Relaxed structures from a DFT study of Ga on C's site in C (Fd-3m)

They can include metastable forms and reference structures, such as a clean host or a free molecule. Learned potentials proposed many of the starting structures, and made any amorphous part.

A periodic cell (C215Ga, charge -1), relaxed in HSE06:
216
Lattice="0 0 10.6793 0 -10.6793 0 10.6793 0 0" pbc="T T T"
C 4.145 -6.815 0.304
C 2.084 -4.754 0.304
C 0.441 -10.237 0.445
C 4.007 -10.238 0.443
C 7.572 -10.242 0.445
C 2.227 -8.461 0.446
C 5.816 -8.486 0.447
C 9.342 -8.458 0.445
C 0.439 -6.673 0.446
C 7.568 -6.676 0.443
C 5.791 -4.896 0.446
C 9.341 -4.893 0.443
C 0.414 -3.084 0.447
C 4.003 -3.109 0.446
C 7.567 -3.111 0.445
C 2.223 -1.332 0.443
C 5.788 -1.332 0.445
C 9.337 -1.328 0.445
C 6.691 -9.361 1.332
C 10.218 -9.361 1.338
C 3.115 -9.349 1.335
C 4.932 -7.602 1.311
C 8.455 -7.566 1.335
Ga 3.115 -5.785 1.335
C 6.679 -5.785 1.335
C 10.23 -5.785 1.335
C 1.297 -3.967 1.311
C 8.455 -4.003 1.335
C 3.115 -2.221 1.335
C 6.691 -2.209 1.338
C 10.218 -2.209 1.332
C 1.333 -0.445 1.335
C 4.897 -0.445 1.335
C 8.455 -0.445 1.335
C 1.297 -7.602 1.359
C 4.932 -3.967 1.359
C 2.223 -10.238 2.227
C 5.788 -10.237 2.225
C 9.337 -10.242 2.225
C 0.414 -8.486 2.223
C 4.003 -8.461 2.223
C 7.567 -8.458 2.225
C 5.791 -6.673 2.223
C 9.341 -6.676 2.227
C 0.439 -4.896 2.223
C 7.568 -4.893 2.227
C 2.227 -3.109 2.223
C 5.816 -3.084 2.223
C 9.342 -3.111 2.225
C 0.441 -1.332 2.225
C 4.007 -1.332 2.227
C 7.572 -1.328 2.225
C 2.084 -6.815 2.365
C 4.145 -4.754 2.365
C 1.329 -9.357 3.121
C 4.894 -9.346 3.114
C 8.453 -9.347 3.117
C 6.676 -7.564 3.114
C 10.222 -7.571 3.121
C 8.455 -5.785 3.117
C 6.687 -3.999 3.121
C 10.233 -4.005 3.114
C 1.336 -2.224 3.114
C 4.901 -2.213 3.121
C 8.456 -2.222 3.117
C 3.115 -0.445 3.117
C 6.677 -0.443 3.117
C 10.232 -0.447 3.117
C 3.091 -7.602 3.152
C 1.297 -5.809 3.152
C 4.932 -5.761 3.152
C 3.139 -3.967 3.152
C 0.442 -10.24 4.008
C 4.005 -10.237 4.008
C 7.564 -10.234 4.006
C 2.227 -8.486 4.036
C 5.784 -8.453 4.004
C 9.339 -8.458 4.008
C 0.414 -6.673 4.036
C 4.003 -6.673 4.011
C 7.567 -6.675 4.008
C 2.227 -4.896 4.011
C 5.816 -4.896 4.036
C 9.342 -4.894 4.008
C 0.446 -3.116 4.004
C 4.003 -3.084 4.036
C 7.57 -3.111 4.008
C 2.225 -1.332 4.008
C 5.788 -1.33 4.008
C 9.345 -1.336 4.006
C 3.112 -9.361 4.911
C 6.674 -9.344 4.894
C 10.233 -9.346 4.897
C 1.329 -7.571 4.907
C 4.894 -7.564 4.896
C 8.453 -7.567 4.897
C 3.115 -5.785 4.899
C 6.691 -5.782 4.911
C 10.218 -5.788 4.911
C 1.336 -4.005 4.896
C 4.901 -3.999 4.907
C 8.456 -4.003 4.897
C 3.118 -2.209 4.911
C 6.677 -2.223 4.897
C 10.235 -2.225 4.894
C 1.333 -0.447 4.897
C 4.897 -0.443 4.897
C 8.455 -0.445 4.895
C 2.225 -10.242 5.792
C 5.786 -10.234 5.784
C 9.344 -10.235 5.785
C 0.442 -8.458 5.79
C 4.005 -8.458 5.787
C 7.564 -8.456 5.784
C 2.223 -6.676 5.788
C 5.788 -6.675 5.787
C 9.337 -6.675 5.792
C 0.441 -4.894 5.787
C 4.007 -4.893 5.788
C 7.572 -4.895 5.792
C 2.225 -3.111 5.787
C 5.788 -3.111 5.79
C 9.345 -3.114 5.784
C 0.444 -1.336 5.784
C 4.005 -1.328 5.792
C 7.565 -1.334 5.785
C 1.333 -9.347 6.676
C 4.897 -9.347 6.673
C 8.455 -9.345 6.675
C 3.115 -7.566 6.675
C 6.677 -7.567 6.673
C 10.232 -7.567 6.676
C 1.333 -5.785 6.675
C 4.897 -5.785 6.675
C 8.455 -5.785 6.675
C 3.115 -4.003 6.675
C 6.677 -4.003 6.676
C 10.232 -4.003 6.673
C 1.333 -2.222 6.673
C 4.897 -2.222 6.676
C 8.455 -2.224 6.675
C 3.115 -0.445 6.675
C 6.675 -0.445 6.675
C 10.234 -0.445 6.675
C 0.444 -10.234 7.565
C 4.005 -10.242 7.557
C 7.565 -10.235 7.564
C 2.225 -8.458 7.562
C 5.788 -8.458 7.559
C 9.345 -8.456 7.565
C 0.441 -6.675 7.562
C 4.007 -6.676 7.561
C 7.572 -6.675 7.557
C 2.223 -4.893 7.561
C 5.788 -4.894 7.562
C 9.337 -4.895 7.557
C 0.442 -3.111 7.559
C 4.005 -3.111 7.562
C 7.564 -3.114 7.565
C 2.225 -1.328 7.557
C 5.786 -1.336 7.565
C 9.344 -1.334 7.564
C 3.118 -9.361 8.438
C 4.901 -7.571 8.442
C 6.691 -5.788 8.438
C 10.218 -5.782 8.438
C 1.329 -3.999 8.442
C 3.112 -2.209 8.438
C 6.677 -9.346 8.452
C 10.235 -9.344 8.455
C 1.336 -7.564 8.453
C 8.456 -7.567 8.452
C 3.115 -5.785 8.45
C 4.894 -4.005 8.453
C 8.453 -4.003 8.452
C 6.674 -2.225 8.455
C 10.233 -2.223 8.452
C 1.333 -0.443 8.452
C 4.897 -0.447 8.452
C 8.455 -0.445 8.454
C 2.225 -10.237 9.341
C 5.788 -10.24 9.341
C 9.345 -10.234 9.343
C 0.446 -8.453 9.345
C 4.003 -8.486 9.313
C 7.57 -8.458 9.341
C 2.227 -6.673 9.338
C 5.816 -6.673 9.313
C 9.342 -6.675 9.341
C 0.414 -4.896 9.313
C 4.003 -4.896 9.338
C 7.567 -4.894 9.341
C 2.227 -3.084 9.313
C 5.784 -3.116 9.345
C 9.339 -3.111 9.341
C 0.442 -1.33 9.341
C 4.005 -1.332 9.341
C 7.564 -1.336 9.343
C 4.901 -9.357 10.228
C 1.336 -9.346 10.235
C 8.456 -9.347 10.232
C 3.139 -7.602 10.197
C 6.687 -7.571 10.228
C 10.233 -7.564 10.235
C 1.297 -5.761 10.197
C 4.932 -5.809 10.197
C 8.455 -5.785 10.233
C 3.091 -3.967 10.197
C 6.676 -4.005 10.235
C 10.222 -3.999 10.228
C 1.329 -2.213 10.228
C 4.894 -2.224 10.235
C 8.453 -2.222 10.232
C 3.115 -0.445 10.233
C 6.677 -0.447 10.232
C 10.232 -0.443 10.232

A periodic cell (C215Ga, net moment 1 μB), relaxed in HSE06:
216
Lattice="0 0 10.6793 0 -10.6793 0 10.6793 0 0" pbc="T T T"
C 4.172 -6.807 0.312
C 2.092 -4.728 0.312
C 0.442 -10.235 0.446
C 4.007 -10.237 0.443
C 7.573 -10.242 0.445
C 2.23 -8.458 0.45
C 5.821 -8.489 0.445
C 9.344 -8.457 0.446
C 0.441 -6.67 0.45
C 7.571 -6.678 0.442
C 5.797 -4.901 0.439
C 9.342 -4.892 0.443
C 0.41 -3.078 0.445
C 3.999 -3.102 0.439
C 7.567 -3.112 0.443
C 2.222 -1.328 0.442
C 5.787 -1.332 0.443
C 9.337 -1.326 0.445
C 6.693 -9.362 1.332
C 10.221 -9.357 1.338
C 3.116 -9.349 1.337
C 4.942 -7.609 1.312
C 8.456 -7.567 1.335
Ga 3.088 -5.811 1.308
C 6.682 -5.786 1.333
C 10.23 -5.783 1.337
C 1.29 -3.957 1.312
C 4.918 -3.982 1.335
C 8.454 -4.002 1.335
C 3.113 -2.218 1.333
C 6.686 -2.214 1.333
C 10.216 -2.206 1.332
C 1.333 -0.443 1.335
C 4.897 -0.445 1.335
C 8.454 -0.446 1.334
C 1.303 -7.596 1.358
C 2.223 -10.237 2.228
C 5.789 -10.238 2.225
C 9.338 -10.241 2.226
C 0.418 -8.481 2.229
C 4.005 -8.463 2.225
C 7.569 -8.459 2.225
C 5.797 -6.68 2.219
C 9.342 -6.676 2.228
C 0.436 -4.895 2.225
C 7.569 -4.894 2.225
C 2.219 -3.102 2.219
C 5.812 -3.088 2.229
C 9.341 -3.11 2.225
C 0.44 -1.33 2.225
C 4.005 -1.331 2.225
C 7.569 -1.33 2.226
C 2.092 -6.807 2.392
C 4.166 -4.733 2.386
C 1.329 -9.357 3.124
C 4.895 -9.348 3.115
C 8.453 -9.348 3.118
C 6.678 -7.567 3.116
C 10.222 -7.57 3.124
C 4.918 -5.784 3.138
C 8.454 -5.785 3.117
C 3.115 -3.982 3.138
C 6.684 -4.001 3.118
C 10.231 -4.004 3.115
C 1.333 -2.221 3.116
C 4.898 -2.215 3.118
C 8.455 -2.223 3.116
C 3.114 -0.445 3.117
C 6.676 -0.445 3.116
C 10.231 -0.446 3.118
C 3.092 -7.609 3.162
C 1.29 -5.808 3.162
C 0.441 -10.24 4.009
C 4.005 -10.238 4.009
C 7.564 -10.235 4.006
C 2.225 -8.489 4.041
C 5.784 -8.455 4.004
C 9.339 -8.459 4.009
C 0.41 -6.675 4.041
C 3.999 -6.68 4.017
C 7.567 -6.676 4.008
C 2.219 -4.901 4.017
C 5.812 -4.89 4.032
C 9.341 -4.894 4.009
C 0.444 -3.115 4.004
C 4.009 -3.088 4.032
C 7.569 -3.111 4.008
C 2.223 -1.332 4.008
C 5.788 -1.33 4.008
C 9.344 -1.335 4.006
C 3.112 -9.362 4.913
C 6.675 -9.345 4.895
C 10.232 -9.347 4.898
C 1.327 -7.572 4.91
C 4.895 -7.567 4.898
C 8.453 -7.567 4.898
C 3.113 -5.786 4.902
C 6.686 -5.787 4.906
C 10.216 -5.787 4.913
C 1.333 -4.004 4.898
C 4.898 -4.001 4.904
C 8.455 -4.003 4.897
C 3.113 -2.214 4.906
C 6.676 -2.224 4.896
C 10.233 -2.225 4.895
C 1.332 -0.447 4.898
C 4.896 -0.445 4.897
C 8.454 -0.445 4.896
C 2.225 -10.242 5.793
C 5.786 -10.235 5.784
C 9.343 -10.235 5.786
C 0.441 -8.458 5.793
C 4.005 -8.46 5.789
C 7.564 -8.456 5.785
C 2.222 -6.678 5.791
C 5.787 -6.676 5.787
C 9.337 -6.675 5.793
C 0.44 -4.895 5.789
C 4.005 -4.894 5.789
C 7.569 -4.894 5.789
C 2.223 -3.112 5.787
C 5.788 -3.111 5.789
C 9.344 -3.114 5.784
C 0.443 -1.335 5.785
C 4.006 -1.33 5.789
C 7.565 -1.334 5.785
C 1.333 -9.347 6.678
C 4.897 -9.348 6.673
C 8.455 -9.345 6.675
C 3.115 -7.567 6.676
C 6.678 -7.567 6.673
C 10.232 -7.566 6.678
C 1.333 -5.784 6.676
C 4.897 -5.785 6.675
C 8.454 -5.785 6.674
C 3.114 -4.002 6.675
C 6.676 -4.003 6.675
C 10.231 -4.002 6.673
C 1.332 -2.221 6.673
C 4.896 -2.223 6.675
C 8.454 -2.224 6.674
C 3.114 -0.446 6.674
C 6.675 -0.445 6.674
C 10.233 -0.444 6.675
C 0.444 -10.233 7.566
C 4.006 -10.241 7.558
C 7.566 -10.235 7.564
C 2.225 -8.457 7.564
C 5.789 -8.459 7.559
C 9.346 -8.455 7.566
C 0.442 -6.674 7.564
C 4.007 -6.676 7.562
C 7.573 -6.675 7.557
C 2.223 -4.892 7.562
C 5.789 -4.894 7.561
C 9.338 -4.893 7.558
C 0.441 -3.11 7.559
C 4.005 -3.11 7.561
C 7.564 -3.114 7.564
C 2.225 -1.326 7.557
C 5.786 -1.335 7.564
C 9.343 -1.333 7.564
C 3.118 -9.357 8.442
C 4.903 -7.57 8.442
C 6.693 -5.787 8.436
C 10.221 -5.781 8.442
C 1.329 -3.996 8.442
C 3.112 -2.206 8.436
C 6.678 -9.347 8.452
C 10.236 -9.343 8.456
C 1.337 -7.563 8.455
C 8.458 -7.566 8.452
C 3.116 -5.783 8.45
C 4.895 -4.004 8.451
C 8.453 -4.002 8.451
C 6.675 -2.225 8.453
C 10.232 -2.221 8.452
C 1.333 -0.441 8.452
C 4.897 -0.446 8.451
C 8.455 -0.444 8.453
C 2.225 -10.235 9.342
C 5.789 -10.24 9.34
C 9.346 -10.233 9.344
C 0.448 -8.452 9.347
C 4.009 -8.481 9.318
C 7.573 -8.458 9.341
C 2.23 -6.67 9.341
C 5.821 -6.675 9.31
C 9.344 -6.674 9.342
C 0.418 -4.89 9.318
C 4.005 -4.895 9.336
C 7.569 -4.895 9.339
C 2.225 -3.078 9.31
C 5.784 -3.115 9.343
C 9.339 -3.11 9.34
C 0.441 -1.327 9.341
C 4.005 -1.33 9.339
C 7.564 -1.335 9.343
C 4.903 -9.357 10.229
C 1.337 -9.344 10.236
C 8.458 -9.347 10.233
C 3.138 -7.597 10.202
C 6.69 -7.572 10.227
C 10.235 -7.563 10.236
C 1.303 -5.761 10.202
C 4.942 -5.808 10.19
C 8.456 -5.784 10.232
C 3.092 -3.957 10.19
C 6.678 -4.004 10.232
C 10.222 -3.996 10.229
C 1.327 -2.209 10.227
C 4.895 -2.221 10.232
C 8.453 -2.221 10.232
C 3.115 -0.443 10.232
C 6.678 -0.447 10.232
C 10.232 -0.441 10.233

A periodic cell (C215Ga, charge +1, net moment 2 μB), relaxed in HSE06:
216
Lattice="0 0 10.6793 0 -10.6793 0 10.6793 0 0" pbc="T T T"
C 4.153 -6.823 0.297
C 2.056 -4.726 0.307
C 0.442 -10.235 0.445
C 4.008 -10.239 0.441
C 7.573 -10.243 0.444
C 2.233 -8.463 0.442
C 5.821 -8.49 0.441
C 9.342 -8.457 0.445
C 0.432 -6.672 0.447
C 7.569 -6.678 0.441
C 5.793 -4.902 0.442
C 9.338 -4.892 0.444
C 0.408 -3.077 0.441
C 4.002 -3.102 0.447
C 7.565 -3.112 0.445
C 2.222 -1.329 0.444
C 5.787 -1.333 0.445
C 9.337 -1.327 0.444
C 3.116 -9.35 1.333
C 6.693 -9.363 1.331
C 10.223 -9.355 1.334
C 1.308 -7.588 1.341
C 4.943 -7.613 1.308
C 8.454 -7.567 1.335
Ga 3.137 -5.807 1.313
C 6.68 -5.786 1.333
C 10.226 -5.783 1.337
C 1.295 -3.964 1.328
C 4.919 -3.978 1.341
C 8.452 -4.002 1.336
C 3.113 -2.216 1.337
C 6.685 -2.213 1.335
C 10.218 -2.208 1.336
C 1.332 -0.443 1.336
C 4.897 -0.445 1.335
C 8.455 -0.445 1.334
C 2.223 -10.236 2.226
C 5.789 -10.237 2.224
C 9.339 -10.239 2.227
C 0.416 -8.48 2.234
C 4.008 -8.463 2.217
C 7.567 -8.459 2.224
C 5.793 -6.678 2.217
C 9.338 -6.676 2.227
C 0.427 -4.892 2.227
C 7.567 -4.893 2.226
C 2.223 -3.097 2.227
C 5.811 -3.086 2.234
C 9.339 -3.11 2.227
C 0.44 -1.329 2.227
C 4.006 -1.329 2.227
C 7.569 -1.329 2.227
C 2.056 -6.812 2.394
C 4.142 -4.726 2.394
C 1.33 -9.353 3.12
C 4.896 -9.347 3.115
C 8.453 -9.346 3.117
C 3.109 -7.588 3.141
C 6.677 -7.566 3.115
C 10.221 -7.568 3.122
C 4.919 -5.778 3.141
C 8.452 -5.784 3.118
C 6.683 -3.999 3.12
C 10.228 -4.001 3.119
C 1.331 -2.218 3.119
C 4.898 -2.212 3.122
C 8.454 -2.221 3.118
C 3.114 -0.443 3.118
C 6.676 -0.443 3.117
C 10.231 -0.444 3.118
C 1.295 -5.792 3.155
C 3.122 -3.964 3.155
C 0.44 -10.239 4.01
C 4.005 -10.235 4.007
C 7.564 -10.234 4.006
C 2.215 -8.48 4.033
C 5.784 -8.454 4.003
C 9.337 -8.458 4.01
C 0.408 -6.679 4.042
C 4.002 -6.672 4.018
C 7.565 -6.675 4.007
C 2.223 -4.892 4.023
C 5.811 -4.885 4.033
C 9.339 -4.893 4.01
C 0.443 -3.113 4.007
C 4.009 -3.077 4.042
C 7.569 -3.109 4.01
C 2.223 -1.329 4.01
C 5.789 -1.327 4.01
C 9.343 -1.334 4.007
C 3.115 -9.355 4.906
C 6.675 -9.344 4.894
C 10.232 -9.345 4.897
C 1.328 -7.568 4.908
C 4.896 -7.566 4.897
C 8.452 -7.566 4.897
C 3.113 -5.783 4.903
C 6.685 -5.785 4.906
C 10.218 -5.783 4.911
C 1.331 -4.001 4.901
C 4.898 -3.997 4.908
C 8.454 -4.002 4.898
C 3.113 -2.208 4.911
C 6.675 -2.222 4.897
C 10.233 -2.223 4.896
C 1.332 -0.444 4.898
C 4.896 -0.443 4.898
C 8.454 -0.444 4.896
C 2.223 -10.239 5.79
C 5.786 -10.234 5.784
C 9.343 -10.235 5.786
C 0.44 -8.458 5.792
C 4.005 -8.457 5.787
C 7.564 -8.456 5.784
C 2.222 -6.676 5.791
C 5.787 -6.675 5.787
C 9.337 -6.675 5.792
C 0.44 -4.893 5.79
C 4.006 -4.892 5.791
C 7.569 -4.892 5.79
C 2.223 -3.11 5.79
C 5.789 -3.11 5.792
C 9.343 -3.112 5.786
C 0.443 -1.334 5.786
C 4.005 -1.327 5.792
C 7.565 -1.333 5.786
C 1.333 -9.346 6.676
C 4.897 -9.348 6.671
C 8.455 -9.345 6.674
C 3.115 -7.567 6.675
C 6.678 -7.567 6.671
C 10.232 -7.566 6.677
C 1.332 -5.784 6.677
C 4.897 -5.785 6.675
C 8.455 -5.785 6.674
C 3.114 -4.002 6.677
C 6.676 -4.003 6.676
C 10.231 -4.002 6.675
C 1.332 -2.221 6.675
C 4.896 -2.222 6.677
C 8.454 -2.224 6.675
C 3.115 -0.445 6.674
C 6.675 -0.445 6.674
C 10.233 -0.444 6.675
C 0.444 -10.234 7.565
C 4.006 -10.243 7.556
C 7.566 -10.236 7.563
C 2.226 -8.459 7.562
C 5.79 -8.46 7.557
C 9.345 -8.456 7.565
C 0.442 -6.675 7.564
C 4.008 -6.678 7.56
C 7.573 -6.676 7.556
C 2.223 -4.893 7.563
C 5.789 -4.895 7.562
C 9.339 -4.892 7.56
C 0.44 -3.109 7.56
C 4.005 -3.112 7.564
C 7.564 -3.114 7.565
C 2.223 -1.329 7.56
C 5.786 -1.336 7.565
C 9.343 -1.333 7.564
C 3.119 -9.363 8.436
C 4.904 -7.574 8.439
C 3.116 -5.786 8.449
C 6.693 -5.788 8.436
C 10.223 -5.785 8.444
C 1.33 -3.999 8.446
C 3.115 -2.213 8.444
C 6.678 -9.348 8.451
C 10.235 -9.344 8.454
C 1.335 -7.566 8.452
C 8.458 -7.567 8.451
C 4.896 -4.005 8.452
C 8.453 -4.003 8.453
C 6.675 -2.225 8.454
C 10.232 -2.222 8.454
C 1.333 -0.443 8.453
C 4.897 -0.448 8.451
C 8.455 -0.445 8.454
C 2.226 -10.237 9.34
C 5.79 -10.242 9.339
C 9.345 -10.234 9.343
C 0.447 -8.454 9.345
C 4.009 -8.49 9.308
C 7.572 -8.46 9.339
C 2.233 -6.678 9.336
C 5.82 -6.679 9.309
C 9.342 -6.675 9.342
C 0.416 -4.885 9.318
C 4.008 -4.902 9.336
C 7.567 -4.895 9.34
C 2.216 -3.086 9.318
C 5.784 -3.116 9.345
C 9.337 -3.11 9.34
C 0.44 -1.327 9.34
C 4.005 -1.333 9.342
C 7.564 -1.336 9.343
C 4.904 -9.36 10.225
C 1.335 -9.347 10.233
C 8.458 -9.348 10.232
C 3.142 -7.613 10.186
C 6.691 -7.574 10.225
C 10.232 -7.566 10.233
C 1.308 -5.778 10.211
C 4.943 -5.811 10.186
C 8.454 -5.785 10.232
C 3.109 -3.978 10.21
C 6.677 -4.005 10.233
C 10.221 -3.997 10.231
C 1.327 -2.212 10.231
C 4.896 -2.222 10.233
C 8.452 -2.222 10.233
C 3.115 -0.445 10.232
C 6.678 -0.448 10.232
C 10.232 -0.443 10.233

A periodic cell (C215Ga, net moment 1 μB), relaxed in HSE06:
216
Lattice="0 0 10.6793 0 -10.6793 0 10.6793 0 0" pbc="T T T"
C 4.171 -6.807 0.311
C 2.092 -4.728 0.311
C 0.442 -10.235 0.445
C 4.007 -10.237 0.442
C 7.573 -10.242 0.444
C 2.229 -8.458 0.449
C 5.821 -8.489 0.444
C 9.344 -8.457 0.445
C 0.441 -6.67 0.449
C 7.571 -6.678 0.441
C 5.797 -4.901 0.438
C 9.341 -4.892 0.442
C 0.41 -3.078 0.444
C 3.998 -3.102 0.438
C 7.567 -3.112 0.442
C 2.222 -1.328 0.441
C 5.787 -1.332 0.442
C 9.336 -1.326 0.444
C 6.693 -9.362 1.331
C 10.221 -9.357 1.338
C 3.116 -9.349 1.336
C 4.942 -7.609 1.311
C 8.456 -7.567 1.335
Ga 3.088 -5.811 1.307
C 6.682 -5.786 1.333
C 10.23 -5.783 1.336
C 1.29 -3.957 1.311
C 4.918 -3.982 1.335
C 8.454 -4.002 1.334
C 3.113 -2.218 1.333
C 6.685 -2.214 1.332
C 10.216 -2.206 1.331
C 1.333 -0.443 1.335
C 4.897 -0.445 1.334
C 8.454 -0.446 1.333
C 1.303 -7.596 1.358
C 2.223 -10.237 2.227
C 5.789 -10.238 2.224
C 9.338 -10.241 2.225
C 0.418 -8.481 2.228
C 4.004 -8.463 2.224
C 7.569 -8.459 2.224
C 5.797 -6.68 2.218
C 9.341 -6.676 2.227
C 0.436 -4.895 2.224
C 7.568 -4.894 2.225
C 2.219 -3.102 2.218
C 5.812 -3.088 2.229
C 9.34 -3.11 2.224
C 0.44 -1.33 2.224
C 4.005 -1.331 2.225
C 7.569 -1.33 2.225
C 2.092 -6.807 2.391
C 4.166 -4.733 2.385
C 1.329 -9.357 3.123
C 4.895 -9.348 3.115
C 8.453 -9.348 3.117
C 6.678 -7.567 3.115
C 10.222 -7.57 3.123
C 4.918 -5.784 3.137
C 8.454 -5.785 3.116
C 3.115 -3.982 3.137
C 6.684 -4.001 3.118
C 10.231 -4.004 3.115
C 1.332 -2.221 3.115
C 4.898 -2.215 3.118
C 8.454 -2.223 3.115
C 3.114 -0.445 3.116
C 6.676 -0.445 3.115
C 10.231 -0.446 3.117
C 3.092 -7.609 3.161
C 1.29 -5.808 3.161
C 0.441 -10.24 4.009
C 4.005 -10.238 4.008
C 7.564 -10.235 4.005
C 2.224 -8.489 4.041
C 5.784 -8.455 4.004
C 9.339 -8.459 4.009
C 0.41 -6.675 4.041
C 3.998 -6.68 4.016
C 7.567 -6.676 4.007
C 2.219 -4.901 4.016
C 5.812 -4.89 4.031
C 9.34 -4.894 4.008
C 0.444 -3.115 4.004
C 4.009 -3.088 4.031
C 7.569 -3.111 4.008
C 2.223 -1.332 4.007
C 5.788 -1.33 4.008
C 9.344 -1.335 4.005
C 3.112 -9.362 4.912
C 6.674 -9.345 4.894
C 10.232 -9.347 4.897
C 1.327 -7.572 4.91
C 4.895 -7.567 4.898
C 8.452 -7.567 4.898
C 3.113 -5.786 4.901
C 6.685 -5.787 4.905
C 10.216 -5.787 4.912
C 1.332 -4.004 4.898
C 4.898 -4.001 4.904
C 8.454 -4.003 4.896
C 3.113 -2.214 4.905
C 6.675 -2.224 4.895
C 10.233 -2.225 4.894
C 1.332 -0.447 4.898
C 4.896 -0.445 4.896
C 8.454 -0.445 4.895
C 2.224 -10.242 5.792
C 5.786 -10.235 5.783
C 9.343 -10.235 5.785
C 0.441 -8.458 5.792
C 4.005 -8.459 5.788
C 7.564 -8.456 5.784
C 2.222 -6.678 5.79
C 5.787 -6.676 5.787
C 9.336 -6.675 5.792
C 0.44 -4.894 5.788
C 4.005 -4.894 5.788
C 7.569 -4.894 5.788
C 2.223 -3.112 5.787
C 5.788 -3.111 5.788
C 9.344 -3.113 5.783
C 0.443 -1.335 5.784
C 4.005 -1.33 5.788
C 7.565 -1.334 5.785
C 1.333 -9.347 6.678
C 4.897 -9.348 6.673
C 8.455 -9.345 6.674
C 3.115 -7.567 6.676
C 6.678 -7.567 6.672
C 10.232 -7.566 6.678
C 1.333 -5.784 6.676
C 4.897 -5.785 6.674
C 8.454 -5.785 6.673
C 3.114 -4.002 6.674
C 6.676 -4.003 6.674
C 10.231 -4.002 6.673
C 1.332 -2.221 6.672
C 4.896 -2.223 6.674
C 8.454 -2.224 6.673
C 3.114 -0.446 6.673
C 6.675 -0.445 6.673
C 10.233 -0.444 6.674
C 0.444 -10.233 7.565
C 4.006 -10.241 7.557
C 7.566 -10.235 7.563
C 2.225 -8.457 7.564
C 5.789 -8.459 7.558
C 9.346 -8.455 7.565
C 0.442 -6.674 7.564
C 4.007 -6.676 7.561
C 7.573 -6.675 7.556
C 2.223 -4.892 7.561
C 5.789 -4.894 7.56
C 9.338 -4.893 7.557
C 0.441 -3.11 7.558
C 4.005 -3.11 7.56
C 7.564 -3.113 7.563
C 2.224 -1.326 7.556
C 5.786 -1.335 7.563
C 9.343 -1.333 7.563
C 3.118 -9.357 8.441
C 4.903 -7.57 8.441
C 3.116 -5.783 8.449
C 6.693 -5.787 8.436
C 10.221 -5.781 8.441
C 1.329 -3.996 8.441
C 3.112 -2.206 8.436
C 6.678 -9.347 8.452
C 10.235 -9.343 8.455
C 1.336 -7.563 8.454
C 8.458 -7.566 8.451
C 4.895 -4.004 8.45
C 8.453 -4.002 8.45
C 6.674 -2.225 8.453
C 10.232 -2.221 8.452
C 1.333 -0.441 8.451
C 4.897 -0.446 8.45
C 8.455 -0.444 8.453
C 2.225 -10.235 9.341
C 5.789 -10.24 9.339
C 9.346 -10.233 9.343
C 0.447 -8.452 9.346
C 4.009 -8.481 9.317
C 7.572 -8.458 9.34
C 2.229 -6.67 9.34
C 5.821 -6.675 9.309
C 9.344 -6.674 9.341
C 0.418 -4.89 9.317
C 4.004 -4.895 9.335
C 7.569 -4.894 9.339
C 2.224 -3.078 9.309
C 5.784 -3.115 9.343
C 9.339 -3.11 9.339
C 0.441 -1.327 9.34
C 4.005 -1.33 9.339
C 7.564 -1.335 9.342
C 4.903 -9.357 10.228
C 1.336 -9.344 10.235
C 8.458 -9.347 10.232
C 3.138 -7.596 10.202
C 6.69 -7.572 10.226
C 10.235 -7.563 10.235
C 1.303 -5.761 10.202
C 4.942 -5.808 10.189
C 8.456 -5.784 10.231
C 3.092 -3.957 10.189
C 6.678 -4.004 10.231
C 10.222 -3.996 10.228
C 1.327 -2.209 10.226
C 4.895 -2.221 10.231
C 8.452 -2.221 10.231
C 3.115 -0.443 10.231
C 6.678 -0.447 10.231
C 10.232 -0.441 10.232
